Relaxed structures from a DFT study of Co on C's site in SiC (P63mc)

They can include metastable forms and reference structures, such as a clean host or a free molecule. Learned potentials proposed many of the starting structures, and made any amorphous part.

A periodic cell (C91CoSi92, charge -1), relaxed in r2SCAN:
184
Lattice="1.5389 7.9964 10.0772 10.7724 7.9964 0 -9.2335 10.6619 0" pbc="T T T"
Si -1.527 2.643 0.013
Si 6.149 5.331 0.001
Si 3.088 5.353 0.002
Si 4.6 8.007 -0.001
Si 4.612 13.333 -0.001
Si 3.063 16.016 0.013
Si 1.225 18.478 0.367
Co -7.936 11.412 1.325
C 1.603 2.757 1.876
C -0.007 5.337 1.89
C 3.081 5.357 1.892
C -4.615 7.989 1.888
C -1.543 7.997 1.885
C 1.524 7.999 1.889
C 4.583 8.005 1.887
C 7.581 8.008 1.879
C -3.054 10.649 1.886
C -6.044 10.67 1.876
C 0.006 10.656 1.884
C 3.075 10.662 1.886
C 6.147 10.668 1.885
C 9.216 10.665 1.901
C -4.601 13.334 1.885
C -1.552 13.297 1.885
C 1.537 13.315 1.885
C 4.616 13.324 1.887
C 7.692 13.33 1.887
C -0.049 15.89 1.879
C -3.093 15.988 1.889
C 3.069 15.975 1.901
Si -0.09 17.719 2.302
Si -1.545 4.447 2.525
Si 1.548 4.47 2.518
Si -3.078 7.106 2.519
Si -0.009 7.111 2.522
Si 3.064 7.122 2.526
Si 6.107 7.104 2.524
Si -4.587 9.767 2.515
Si -1.528 9.771 2.521
Si 1.539 9.773 2.521
Si 4.611 9.776 2.519
Si 7.676 9.77 2.518
Si -3.078 12.423 2.516
Si -0.003 12.43 2.517
Si 3.076 12.436 2.518
Si 6.154 12.44 2.518
Si -6.118 12.459 2.549
Si -4.625 15.109 2.519
Si -1.57 15.066 2.522
Si 1.525 15.09 2.518
Si 4.616 15.097 2.522
Si 10.8 9.884 2.556
Si 3.187 17.738 2.554
C 0.027 17.785 4.298
C 1.54 4.456 4.416
C -0.003 7.111 4.418
C 3.075 7.114 4.422
C -4.603 9.771 4.413
C -1.534 9.773 4.418
C 1.539 9.773 4.417
C 4.614 9.774 4.413
C 7.691 9.777 4.407
C -6.154 12.44 4.427
C -3.079 12.439 4.415
C -0.003 12.434 4.416
C 3.076 12.438 4.413
C 6.156 12.439 4.413
C 9.232 12.446 4.419
C -4.626 15.106 4.418
C -1.548 15.102 4.413
C 1.54 15.098 4.409
C 4.621 15.1 4.414
C 7.696 15.106 4.415
C -3.085 17.765 4.413
C 3.099 17.754 4.43
C 1.536 20.46 4.431
Si 0.001 5.336 5.048
Si -1.538 7.998 5.047
Si 4.616 7.999 5.048
Si -3.072 10.663 5.04
Si 0.002 10.657 5.049
Si 3.076 10.661 5.046
Si 6.153 10.661 5.035
Si 9.225 10.67 5.043
Si -4.616 13.331 5.045
Si -1.54 13.327 5.04
Si 1.536 13.325 5.037
Si 4.616 13.325 5.037
Si 7.693 13.331 5.04
Si -3.085 15.992 5.04
Si 0.003 16.009 4.992
Si 3.081 15.982 5.043
Si 6.157 15.993 5.037
Si -1.523 18.653 4.992
Si 1.545 18.661 4.99
Si 4.63 18.655 5.039
Si 3.081 21.337 5.042
Si 1.535 7.998 5.054
Si -6.162 16.002 5.051
C 1.534 7.994 6.938
C -3.077 10.668 6.928
C -0.001 10.654 6.939
C 3.076 10.661 6.928
C 6.158 10.663 6.92
C -4.619 13.331 6.931
C -1.539 13.326 6.928
C 1.538 13.328 6.924
C 4.617 13.329 6.923
C 7.69 13.328 6.927
C 10.769 13.328 6.936
C -6.165 15.998 6.941
C -3.08 15.991 6.927
C -0.001 16.002 6.897
C 3.076 15.987 6.928
C 6.152 15.995 6.923
C 9.23 15.994 6.936
C -4.616 18.657 6.928
C -1.527 18.651 6.894
C 1.539 18.656 6.897
C 4.621 18.659 6.926
C -0.006 21.324 6.925
C 3.08 21.326 6.928
Si 0 14.222 7.544
Si -1.538 16.883 7.543
Si 1.536 16.884 7.542
Si -3.067 19.545 7.544
Si 0.004 19.541 7.54
Si 3.076 19.544 7.546
Si 0.006 8.872 7.594
Si 3.072 8.881 7.604
Si -1.535 11.548 7.566
Si 1.539 11.547 7.558
Si 4.62 11.551 7.555
Si 7.693 11.551 7.559
Si -3.078 14.216 7.56
Si 3.077 14.212 7.559
Si 6.153 14.22 7.558
Si 9.228 14.215 7.565
Si -7.704 16.895 7.596
Si -4.62 16.883 7.559
Si 4.613 16.881 7.555
Si 7.687 16.886 7.555
Si 6.156 19.55 7.56
Si 1.535 22.207 7.555
Si 4.614 22.219 7.569
C 3.234 8.974 9.407
C 4.653 11.595 9.444
C -0.001 14.219 9.443
C -1.539 16.877 9.443
C 1.533 16.881 9.441
C 4.602 16.883 9.449
C 7.659 16.894 9.441
C 0.014 19.534 9.438
C 3.081 19.542 9.443
C -3.017 19.553 9.437
C 1.527 22.179 9.441
C -1.532 11.549 9.46
C 1.537 11.553 9.45
C -3.078 14.214 9.453
C 3.075 14.218 9.454
C 6.158 14.233 9.451
C 9.221 14.212 9.458
C -4.616 16.878 9.451
C 10.722 16.869 9.483
C 6.153 19.553 9.453
C -1.532 22.214 9.451
C 4.614 22.221 9.461
C 3.04 24.842 9.484
Si 3.112 10.706 10.026
Si -4.56 18.665 10.024
Si -1.537 13.325 10.075
Si 1.535 13.327 10.076
Si -3.08 15.991 10.075
Si -0.003 15.992 10.071
Si 3.067 15.994 10.075
Si 9.181 16.001 10.075
Si -1.514 18.652 10.071
Si 1.545 18.655 10.069
Si 4.615 18.658 10.073
Si 7.692 18.664 10.075
Si -3.068 21.327 10.071
Si -0.004 21.305 10.072
Si 3.076 21.319 10.073
Si 1.517 23.942 10.075

A periodic cell (C91CoSi92, charge +1), relaxed in r2SCAN:
184
Lattice="1.5389 7.9964 10.0772 10.7724 7.9964 0 -9.2335 10.6619 0" pbc="T T T"
Si -4.615 13.329 0
Co -8.248 11.23 1.484
C 1.55 2.665 1.88
C -0.002 5.335 1.887
C 3.083 5.328 1.886
C -4.617 8 1.886
C -1.536 8.002 1.882
C 1.547 7.998 1.883
C 4.638 7.997 1.884
C 7.745 8.021 1.866
C -6.151 10.672 1.881
C -3.078 10.668 1.884
C 0.003 10.665 1.885
C 3.082 10.659 1.885
C 6.155 10.662 1.884
C 9.193 10.711 1.892
C -4.608 13.333 1.888
C -1.527 13.341 1.885
C 1.542 13.319 1.885
C 4.627 13.311 1.885
C 7.687 13.345 1.882
C 3.1 15.932 1.894
C -3.062 16.003 1.882
C 0.047 16.022 1.868
Si -1.558 4.482 2.523
Si 1.538 4.454 2.521
Si -3.075 7.118 2.515
Si 0.006 7.116 2.512
Si 3.089 7.111 2.514
Si 6.184 7.112 2.513
Si -4.608 9.77 2.524
Si -1.534 9.777 2.514
Si 1.543 9.775 2.513
Si 4.62 9.775 2.515
Si 7.685 9.794 2.522
Si -3.068 12.447 2.519
Si 0.004 12.44 2.515
Si 3.084 12.432 2.517
Si 6.161 12.437 2.518
Si -4.605 15.11 2.517
Si -1.522 15.124 2.514
Si 1.554 15.081 2.523
Si 4.642 15.069 2.527
Si 0.065 17.805 2.484
Si 10.697 9.934 2.625
Si -6.13 12.454 2.551
Si 3.178 17.623 2.626
C 1.545 4.449 4.409
C 0.002 7.111 4.404
C 3.088 7.11 4.407
C -4.609 9.776 4.413
C -1.535 9.777 4.406
C 1.543 9.775 4.407
C 4.621 9.775 4.41
C 7.696 9.783 4.414
C -6.155 12.44 4.429
C -3.072 12.446 4.412
C 0.004 12.442 4.407
C 3.081 12.437 4.412
C 6.158 12.44 4.412
C 9.228 12.449 4.413
C -4.603 15.109 4.409
C -1.524 15.116 4.404
C 1.549 15.1 4.414
C 4.624 15.097 4.419
C 7.694 15.107 4.406
C -3.06 17.776 4.404
C 0.039 17.793 4.381
C 3.101 17.739 4.469
C 1.524 20.472 4.469
Si -0.003 5.336 5.026
Si -1.541 7.999 5.021
Si 1.543 7.998 5.021
Si 4.626 8 5.029
Si -3.069 10.667 5.035
Si 0.004 10.666 5.024
Si 3.081 10.66 5.033
Si 6.153 10.667 5.038
Si -4.606 13.335 5.043
Si -1.53 13.334 5.033
Si 1.543 13.322 5.038
Si 4.619 13.32 5.042
Si 7.69 13.335 5.039
Si -6.143 15.996 5.027
Si -3.064 16 5.034
Si 0.018 15.998 5.025
Si 6.16 15.992 5.04
Si -1.526 18.671 5.025
Si 1.561 18.671 5.047
Si 9.212 10.685 5.071
Si 3.087 15.963 5.074
Si 4.636 18.658 5.058
Si 3.088 21.342 5.057
C 1.535 7.992 6.913
C -3.073 10.666 6.922
C -0.001 10.667 6.91
C 3.076 10.658 6.927
C 6.156 10.663 6.924
C -4.61 13.33 6.928
C -1.535 13.334 6.921
C 1.54 13.325 6.925
C 4.617 13.323 6.929
C 7.692 13.33 6.926
C 10.766 13.322 6.907
C -6.147 15.99 6.912
C -3.073 15.997 6.921
C 0.006 16.002 6.914
C 3.081 15.982 6.946
C 6.155 15.993 6.925
C 9.225 15.991 6.904
C -4.615 18.658 6.923
C -1.531 18.661 6.915
C 1.547 18.664 6.928
C 4.624 18.66 6.936
C -0.01 21.33 6.944
C 3.084 21.329 6.935
Si -0.02 8.891 7.51
Si 3.076 8.881 7.538
Si 1.535 11.55 7.549
Si 9.232 14.217 7.542
Si -7.698 16.86 7.512
Si -4.614 16.879 7.548
Si -1.534 16.885 7.55
Si 7.692 16.884 7.547
Si -3.073 19.55 7.55
Si 4.619 11.548 7.555
Si -1.536 11.556 7.553
Si 7.688 11.555 7.565
Si -3.072 14.221 7.556
Si 0.004 14.221 7.552
Si 3.078 14.207 7.565
Si 6.154 14.217 7.557
Si 1.543 16.883 7.559
Si 4.62 16.88 7.562
Si 0.003 19.548 7.559
Si 6.164 19.549 7.56
Si 3.086 19.55 7.563
Si 1.537 22.212 7.556
Si 4.625 22.214 7.56
C -1.534 11.553 9.45
C 1.531 11.554 9.447
C 4.622 11.553 9.449
C -3.074 14.218 9.449
C 0.002 14.222 9.447
C 9.234 14.216 9.441
C -4.616 16.873 9.446
C -1.537 16.884 9.446
C 7.69 16.884 9.443
C 10.731 16.89 9.397
C -3.07 19.55 9.446
C 1.537 22.206 9.448
C 3.065 24.836 9.399
C 3.09 8.89 9.45
C 3.079 14.213 9.456
C 6.157 14.217 9.451
C 1.542 16.885 9.45
C 4.621 16.882 9.453
C 0.003 19.548 9.451
C 3.083 19.549 9.453
C 6.161 19.549 9.451
C -1.542 22.216 9.456
C 4.621 22.215 9.454
Si 1.464 7.953 9.881
Si 3.073 10.693 10.05
Si -4.589 18.638 10.049
Si 0.002 10.662 10.073
Si -1.536 13.332 10.071
Si 1.537 13.334 10.075
Si 4.62 13.33 10.075
Si 7.696 13.33 10.072
Si -3.071 15.99 10.073
Si 0.003 15.998 10.072
Si 3.081 15.994 10.073
Si 6.158 15.994 10.072
Si 9.221 15.995 10.05
Si -1.533 18.659 10.072
Si 1.543 18.661 10.075
Si 4.622 18.659 10.075
Si 7.697 18.66 10.072
Si -0.001 21.324 10.073
Si 3.081 21.324 10.075
Si 6.161 21.323 10.075
Si 1.534 23.977 10.053
Si 4.619 23.99 10.075

A periodic cell (C91CoSi92, charge +3, atomic moments summing to 1.8 μB), relaxed in r2SCAN:
184
Lattice="1.5389 7.9964 10.0772 10.7724 7.9964 0 -9.2335 10.6619 0" pbc="T T T"
Si -3.081 5.344 0
Si 0.005 5.347 0.001
Si -1.538 7.997 0.003
Si 1.535 7.998 0.003
Si -3.072 10.659 -0.001
Si -0.001 10.66 0.003
Si 3.072 10.661 0
Si -4.618 13.325 0.001
Si -1.541 13.324 0.001
Si 1.538 13.324 0.001
Co 9.546 8.708 1.337
C 1.561 2.679 1.888
C 0.001 5.328 1.891
C 3.085 5.335 1.886
C -4.622 7.995 1.887
C -1.542 7.995 1.891
C 1.54 7.996 1.891
C 4.622 8.002 1.886
C 7.67 8.025 1.877
C -6.17 10.676 1.876
C -3.083 10.665 1.888
C -0.006 10.659 1.89
C 3.069 10.66 1.888
C 6.13 10.679 1.885
C 9.199 10.67 1.881
C -4.614 13.326 1.889
C -1.539 13.318 1.888
C 1.537 13.325 1.89
C 4.605 13.331 1.885
C 7.69 13.322 1.889
C -3.074 15.993 1.887
C -0.003 15.967 1.888
C 3.054 15.997 1.875
Si -1.54 4.479 2.542
Si 1.552 4.471 2.528
Si -3.076 7.111 2.524
Si -0.002 7.115 2.521
Si 3.076 7.109 2.521
Si 6.127 7.089 2.541
Si -4.597 9.763 2.527
Si -1.541 9.771 2.523
Si 1.532 9.774 2.521
Si 4.599 9.778 2.525
Si -3.077 12.437 2.524
Si -0.001 12.43 2.524
Si 3.072 12.433 2.524
Si -6.139 12.453 2.536
Si 6.143 12.453 2.528
Si -4.616 15.103 2.522
Si -1.559 15.076 2.53
Si 1.532 15.081 2.536
Si 4.629 15.092 2.527
Si 7.617 9.818 2.576
Si 10.832 9.931 2.631
Si -0.106 17.642 2.628
Si 3.238 17.677 2.584
C 1.543 4.446 4.416
C -0.001 7.107 4.414
C 3.081 7.108 4.413
C -4.623 9.775 4.413
C -1.543 9.772 4.417
C 1.536 9.772 4.416
C 4.616 9.774 4.415
C 7.69 9.776 4.433
C -6.154 12.444 4.42
C -3.078 12.437 4.415
C -0.001 12.436 4.418
C 3.075 12.438 4.416
C 6.151 12.44 4.418
C 9.231 12.442 4.42
C -4.614 15.103 4.412
C -1.539 15.099 4.418
C 1.535 15.101 4.421
C 4.609 15.107 4.413
C 7.691 15.105 4.416
C -3.078 17.767 4.417
C 3.069 17.775 4.41
C -0.007 17.755 4.453
C 1.548 20.452 4.455
Si 0.003 5.334 5.037
Si -1.542 7.996 5.031
Si 1.54 7.996 5.023
Si 4.615 7.998 5.034
Si -3.079 10.663 5.036
Si -0.003 10.66 5.031
Si 3.075 10.662 5.031
Si -4.608 13.33 5.043
Si -1.54 13.32 5.04
Si 1.537 13.319 5.042
Si 4.611 13.326 5.04
Si 7.685 13.331 5.042
Si -6.146 15.994 5.034
Si -3.078 15.986 5.043
Si 6.152 15.992 5.039
Si 6.141 10.67 5.053
Si 9.22 10.677 5.063
Si -0.004 15.964 5.069
Si 3.07 15.974 5.052
Si -1.556 18.661 5.061
Si 1.534 18.662 5.053
Si 4.63 18.674 5.051
Si 3.101 21.342 5.069
C 1.546 7.993 6.925
C -3.082 10.661 6.923
C 0 10.665 6.931
C 3.08 10.666 6.921
C 6.155 10.662 6.933
C -4.615 13.325 6.928
C -1.539 13.327 6.926
C 1.539 13.329 6.928
C 4.615 13.328 6.926
C 7.691 13.326 6.926
C 10.77 13.324 6.923
C -6.144 15.987 6.919
C -3.073 15.989 6.926
C -0.001 15.987 6.941
C 3.074 15.996 6.929
C 6.15 15.991 6.923
C 9.23 15.99 6.929
C -4.606 18.653 6.919
C -1.536 18.656 6.935
C 1.539 18.658 6.926
C 4.611 18.656 6.928
C -0.001 21.324 6.936
C 3.081 21.327 6.941
Si -0.003 8.885 7.507
Si 3.102 8.892 7.513
Si -1.55 11.554 7.543
Si 1.545 11.556 7.545
Si 9.228 14.207 7.544
Si -7.687 16.858 7.513
Si 7.682 16.884 7.541
Si 4.619 11.555 7.558
Si 7.691 11.551 7.564
Si -3.077 14.213 7.559
Si -0.001 14.21 7.565
Si 3.079 14.215 7.56
Si 6.152 14.215 7.556
Si -4.607 16.876 7.55
Si -1.54 16.877 7.567
Si 1.537 16.88 7.567
Si 4.615 16.88 7.56
Si -3.073 19.548 7.56
Si 0 19.547 7.566
Si 3.077 19.548 7.565
Si 6.153 19.547 7.556
Si 1.539 22.211 7.563
Si 4.625 22.209 7.56
C 3.121 8.894 9.423
C -1.558 11.56 9.441
C 1.551 11.56 9.445
C 9.23 14.201 9.443
C -4.611 16.877 9.449
C 7.674 16.891 9.439
C 10.759 16.889 9.441
C 3.09 24.835 9.422
C 4.615 11.55 9.454
C -3.08 14.214 9.454
C 0 14.213 9.457
C 3.08 14.218 9.454
C 6.155 14.216 9.452
C -1.537 16.88 9.457
C 1.538 16.881 9.457
C 4.612 16.881 9.454
C -3.07 19.546 9.454
C 0.002 19.546 9.456
C 3.075 19.547 9.455
C 6.151 19.543 9.451
C -1.542 22.208 9.456
C 1.538 22.214 9.457
C 4.62 22.207 9.454
Si 1.627 7.944 9.819
Si -0.004 10.758 10.028
Si 9.147 15.95 10.027
Si 3.084 10.671 10.07
Si 4.617 13.329 10.075
Si 7.682 13.315 10.075
Si -3.069 15.987 10.073
Si 6.14 15.989 10.074
Si -4.59 18.648 10.057
Si 7.682 18.664 10.074
Si 6.156 21.318 10.073
Si 1.532 23.981 10.071
Si 4.638 23.971 10.056

A periodic cell (C91CoSi92, atomic moments summing to 0.5 μB), relaxed in r2SCAN:
184
Lattice="1.5389 7.9964 10.0772 10.7724 7.9964 0 -9.2335 10.6619 0" pbc="T T T"
Si -1.53 2.657 0.002
Si -0.002 5.337 0
Si 3.086 5.342 -0.001
Si -4.612 7.991 0
Si -3.065 10.663 0
Si 3.075 16.004 0.003
Co -7.925 11.417 1.362
C 1.591 2.742 1.881
C -0.002 5.337 1.888
C 3.086 5.348 1.886
C -4.614 7.993 1.888
C -1.538 7.998 1.886
C 1.538 8 1.885
C 4.611 8.003 1.884
C 7.671 8.003 1.881
C -6.064 10.667 1.883
C -3.059 10.66 1.887
C 0.006 10.662 1.884
C 3.08 10.664 1.884
C 6.154 10.663 1.885
C 9.214 10.671 1.891
C -4.595 13.34 1.883
C -1.536 13.32 1.884
C 1.54 13.324 1.885
C 4.62 13.324 1.885
C 7.694 13.331 1.886
C -3.075 15.997 1.885
C -0.008 15.968 1.882
C 3.075 15.97 1.892
Si -1.544 4.452 2.521
Si 1.548 4.466 2.518
Si -3.076 7.108 2.517
Si -0.001 7.112 2.515
Si 3.078 7.117 2.514
Si 6.145 7.109 2.516
Si -4.591 9.769 2.52
Si -1.529 9.774 2.516
Si 1.541 9.776 2.513
Si 4.617 9.777 2.514
Si 7.687 9.774 2.521
Si -3.068 12.435 2.516
Si 0.003 12.437 2.515
Si 3.079 12.44 2.514
Si 6.158 12.438 2.515
Si -4.612 15.114 2.515
Si -1.546 15.094 2.518
Si 1.535 15.095 2.522
Si 4.623 15.095 2.521
Si -0.069 17.728 2.548
Si 10.765 9.865 2.554
Si -6.108 12.466 2.551
Si 3.151 17.717 2.555
C 1.539 4.45 4.411
C -0.001 7.11 4.408
C 3.078 7.111 4.407
C -4.609 9.772 4.413
C -1.536 9.773 4.41
C 1.54 9.776 4.406
C 4.617 9.776 4.407
C 7.692 9.772 4.414
C -6.154 12.441 4.426
C -3.078 12.438 4.413
C 0 12.438 4.411
C 3.078 12.442 4.407
C 6.156 12.44 4.41
C 9.231 12.441 4.413
C -4.617 15.105 4.411
C -1.542 15.1 4.412
C 1.535 15.103 4.416
C 4.619 15.104 4.414
C 7.695 15.104 4.41
C -3.081 17.77 4.408
C -0.015 17.761 4.434
C 3.077 17.754 4.429
C 1.524 20.443 4.428
Si -0.001 5.334 5.033
Si -1.539 7.997 5.032
Si 1.539 7.999 5.027
Si 4.617 7.998 5.029
Si -3.074 10.662 5.038
Si 0.001 10.661 5.032
Si 3.078 10.666 5.028
Si 6.154 10.664 5.033
Si 9.222 10.668 5.048
Si -4.612 13.33 5.044
Si -1.539 13.324 5.037
Si 1.538 13.326 5.035
Si 4.617 13.328 5.035
Si 7.693 13.33 5.036
Si -6.155 15.996 5.034
Si -3.078 15.993 5.035
Si -0.007 15.984 5.046
Si 3.076 15.981 5.048
Si 6.158 15.993 5.037
Si -1.548 18.658 5.043
Si 1.535 18.656 5.029
Si 4.622 18.655 5.037
Si 3.077 21.331 5.037
C 1.54 7.998 6.913
C -3.075 10.663 6.926
C 0 10.662 6.921
C 3.08 10.669 6.912
C 6.158 10.665 6.918
C -4.615 13.329 6.929
C -1.538 13.326 6.926
C 1.539 13.328 6.923
C 4.618 13.331 6.922
C 7.694 13.33 6.924
C 10.769 13.328 6.919
C -6.155 15.994 6.922
C -3.077 15.992 6.923
C 0 15.99 6.931
C 3.078 15.989 6.932
C 6.156 15.995 6.924
C 9.231 15.992 6.918
C -4.61 18.658 6.913
C -1.538 18.659 6.927
C 1.539 18.658 6.921
C 4.618 18.658 6.924
C -0.003 21.326 6.93
C 3.078 21.326 6.925
Si -0.004 8.884 7.541
Si 3.087 8.892 7.53
Si 1.538 11.551 7.548
Si 4.623 11.555 7.547
Si -7.698 16.879 7.542
Si -4.616 16.881 7.549
Si -1.537 11.55 7.558
Si 7.694 11.554 7.557
Si -3.075 14.216 7.558
Si 0 14.214 7.559
Si 3.078 14.213 7.559
Si 6.156 14.219 7.556
Si 9.233 14.217 7.553
Si -1.539 16.882 7.557
Si 1.539 16.881 7.557
Si 4.617 16.881 7.556
Si 7.695 16.882 7.555
Si 0.002 19.547 7.556
Si 3.078 19.547 7.553
Si 6.158 19.547 7.557
Si -3.073 19.552 7.55
Si 1.538 22.214 7.556
Si 4.617 22.215 7.558
C 3.135 8.918 9.38
C 1.533 11.559 9.443
C 4.637 11.569 9.438
C 6.16 14.224 9.449
C 9.233 14.217 9.449
C -4.612 16.872 9.444
C 4.616 16.884 9.45
C 7.693 16.884 9.449
C 10.758 16.878 9.438
C 0.008 19.547 9.449
C 3.081 19.549 9.448
C -3.053 19.557 9.441
C -1.535 22.216 9.45
C 1.54 22.211 9.449
C 3.067 24.868 9.439
C -1.532 11.547 9.453
C -3.074 14.213 9.451
C 0 14.218 9.452
C 3.079 14.216 9.453
C -1.538 16.882 9.452
C 1.54 16.883 9.451
C 6.158 19.548 9.45
C 4.618 22.219 9.452
Si 1.539 7.997 9.982
Si 3.087 10.715 10.037
Si -4.567 18.64 10.039
Si -1.536 13.325 10.076
Si 7.695 13.329 10.074
Si 0 15.995 10.075
Si 3.078 15.995 10.074
Si 6.155 15.998 10.074
Si 9.228 15.992 10.072
Si 1.545 18.66 10.074
Si 4.619 18.661 10.073
Si 7.698 18.659 10.074
Si -3.071 21.329 10.073
Si 0.002 21.323 10.074
Si 3.08 21.326 10.074
Si 6.157 21.326 10.074
Si 1.534 23.986 10.072

A periodic cell (C47CoSi48, charge +1), relaxed in r2SCAN:
96
Lattice="0 0 10.0772 9.2335 5.3309 0 0 10.6619 0" pbc="T T T"
Si 0.001 0 0.138
C 1.567 2.728 1.865
C 4.605 2.658 1.882
C 0 5.345 1.883
C 3.076 5.333 1.878
C 6.088 5.324 1.865
C 1.577 7.941 1.864
C 4.63 7.989 1.883
C 7.666 8.057 1.864
C 3.146 10.655 1.865
C 6.156 10.659 1.878
C 7.655 13.272 1.865
Si 3.067 1.77 2.513
Si 0 1.994 2.474
Si 7.507 4.334 2.474
Si 4.578 4.428 2.517
Si 1.546 4.484 2.516
Si 3.109 7.081 2.517
Si 6.163 7.102 2.512
Si 1.727 9.664 2.473
Si 4.656 9.758 2.516
Si 7.688 9.813 2.517
Si 6.123 12.412 2.517
Si 9.232 12.449 2.512
Co 0.001 0 2.943
C -0.001 1.769 4.397
C 3.078 1.777 4.403
C 1.54 4.443 4.409
C 4.615 4.442 4.41
C 7.7 4.446 4.396
C -0.001 7.106 4.403
C 3.078 7.106 4.409
C 6.154 7.109 4.403
C 1.532 9.777 4.397
C 4.618 9.773 4.409
C 7.694 9.774 4.41
C 6.155 12.437 4.41
Si 1.555 2.664 5.036
Si 4.62 2.667 5.034
Si 0.001 5.328 5.034
Si 3.078 5.331 5.04
Si 6.15 5.345 5.036
Si 1.53 7.984 5.036
Si 4.614 7.998 5.034
Si 7.68 7.994 5.036
Si 3.084 10.676 5.036
Si 6.156 10.661 5.04
Si 7.704 13.315 5.036
Si 0.001 0 5.148
C 1.538 2.658 6.931
C 4.618 2.666 6.916
C 0.001 5.33 6.916
C 3.079 5.331 6.919
C 6.164 5.333 6.931
C 1.534 8.001 6.931
C 4.617 7.996 6.916
C 7.697 7.989 6.931
C 3.072 10.664 6.931
C 6.157 10.662 6.919
C 7.701 13.333 6.931
C 0.001 0 6.98
Si 3.084 3.556 7.548
Si 1.54 6.215 7.548
Si 4.615 6.222 7.548
Si 6.153 8.887 7.548
Si 7.697 11.546 7.548
Si 4.622 11.553 7.548
Si 1.542 0.89 7.595
Si 0.002 3.558 7.552
Si 6.154 3.552 7.553
Si 7.695 6.22 7.595
Si 0.002 8.884 7.595
Si 3.082 8.883 7.552
C 0.002 3.558 9.445
C 3.086 3.558 9.438
C 6.154 3.553 9.445
C 1.54 6.213 9.438
C 4.613 6.223 9.438
C 3.083 8.883 9.445
C 6.151 8.888 9.438
C 7.697 11.544 9.438
C 4.625 11.554 9.438
C 1.542 0.889 9.511
C 7.697 6.22 9.511
C 0.002 8.886 9.511
Si 1.548 2.689 10.065
Si 4.615 2.664 10.068
Si 0.001 5.335 10.069
Si 3.079 5.331 10.065
Si 6.133 5.327 10.065
Si 1.555 7.978 10.064
Si 4.621 7.995 10.069
Si 7.687 8.019 10.065
Si 3.103 10.658 10.065
Si 6.157 10.661 10.065
Si 7.68 13.309 10.065

A periodic cell (C47CoSi48, atomic moments summing to 0.5 μB), relaxed in r2SCAN:
96
Lattice="0 0 10.0772 9.2335 5.3309 0 0 10.6619 0" pbc="T T T"
Si 1.54 2.681 0.008
Si 4.606 2.672 0.019
Si 3.068 5.343 0.018
Si 6.151 5.332 0.02
Si 1.533 8.003 0.014
Si 4.607 8.005 0.021
Si 7.687 8.006 0.014
Si 3.084 10.671 0.009
Si 6.149 10.665 0.018
Si 9.225 10.667 0.02
Si 7.683 13.34 0.021
Co 9.064 5.24 1.78
C 1.546 2.697 1.897
C 4.598 2.667 1.907
C 3.048 5.339 1.901
C 6.088 5.334 1.911
C 1.53 7.973 1.899
C 4.602 7.995 1.908
C 7.66 8.017 1.898
C 6.136 10.648 1.901
C 3.097 10.666 1.898
C 9.215 10.666 1.907
C 7.652 13.282 1.912
Si 3.061 1.778 2.531
Si 4.562 4.442 2.538
Si 1.521 4.462 2.53
Si 3.069 7.1 2.534
Si 6.14 7.106 2.544
Si 4.616 9.765 2.53
Si 7.675 9.785 2.535
Si 6.116 12.408 2.537
Si 9.213 12.443 2.543
Si 9.229 7.181 2.55
Si 1.591 9.748 2.553
Si 7.465 4.32 2.704
C 3.059 1.777 4.425
C 4.584 4.441 4.432
C 1.52 4.452 4.422
C 3.064 7.106 4.427
C 6.141 7.101 4.439
C 9.219 7.127 4.444
C 1.54 9.767 4.445
C 4.606 9.768 4.423
C 7.677 9.779 4.427
C 6.128 12.428 4.432
C 9.211 12.445 4.438
C 7.617 4.408 4.538
Si 1.527 2.68 5.046
Si 9.21 5.327 5.018
Si 3.075 10.661 5.048
Si 4.596 2.664 5.058
Si 3.054 5.335 5.057
Si 6.103 5.332 5.093
Si 1.528 7.994 5.054
Si 4.602 7.997 5.054
Si 7.679 8.004 5.053
Si 6.138 10.656 5.057
Si 9.216 10.664 5.054
Si 7.66 13.297 5.093
C 1.534 2.689 6.921
C 4.607 2.67 6.945
C 3.065 5.339 6.944
C 9.225 5.337 6.927
C 1.531 7.994 6.937
C 4.604 8 6.943
C 7.681 8.009 6.936
C 3.086 10.662 6.922
C 6.148 10.663 6.944
C 9.221 10.665 6.943
C 6.124 5.338 6.962
C 7.675 13.312 6.961
Si 1.563 0.914 7.506
Si 7.669 6.234 7.54
Si 9.223 14.204 7.54
Si 3.072 3.565 7.574
Si 6.143 3.557 7.583
Si 1.527 6.221 7.577
Si 4.597 6.231 7.589
Si 3.067 8.891 7.568
Si 6.142 8.889 7.576
Si 9.226 8.889 7.569
Si 7.686 11.544 7.589
Si 4.614 11.555 7.574
C 1.614 0.941 9.37
C 7.673 6.242 9.432
C 9.232 14.205 9.434
C 3.078 3.572 9.467
C 6.149 3.562 9.476
C 1.53 6.225 9.468
C 4.61 6.231 9.479
C 3.07 8.895 9.465
C 6.146 8.892 9.467
C 9.228 8.889 9.466
C 4.622 11.559 9.466
C 7.69 11.555 9.479
Si 0.071 0.055 9.815
